Relaxed structures from a DFT study of gaseous SeCl(NH2); name: amidochloroselenium

They can include metastable forms and fragments. An ion may have rearranged or come apart. Learned potentials proposed many of the starting structures.

The neutral form of SeCl(NH2) (1 Cl, 2 H, 1 N and 1 Se atoms, singlet), relaxed in ωB97X-D3(BJ):
5
pbc="F F F"
Se -0.413 0.819 0.884
Cl -0.545 1.99 -0.962
N 0.212 -0.763 0.338
H 1.16 -0.753 -0.01
H -0.414 -1.293 -0.25

The cation of SeCl(NH2) (1 Cl, 2 H, 1 N and 1 Se atoms, charge +1, doublet), relaxed in ωB97X-D3(BJ):
5
pbc="F F F"
Se -1.001 0.674 0.355
Cl 0.023 2.116 -0.737
N 0.111 -0.662 0.162
H 0.969 -0.572 -0.371
H -0.103 -1.556 0.592

The anion of SeCl(NH2) (1 Cl, 2 H, 1 N and 1 Se atoms, charge -1, doublet), relaxed in ωB97X-D3(BJ):
5
pbc="F F F"
Se -0.36 0.011 -2.105
Cl 1.084 -1.032 2.112
N -0.251 0.279 -0.365
H 0.276 -0.31 0.308
H -0.749 1.051 0.049
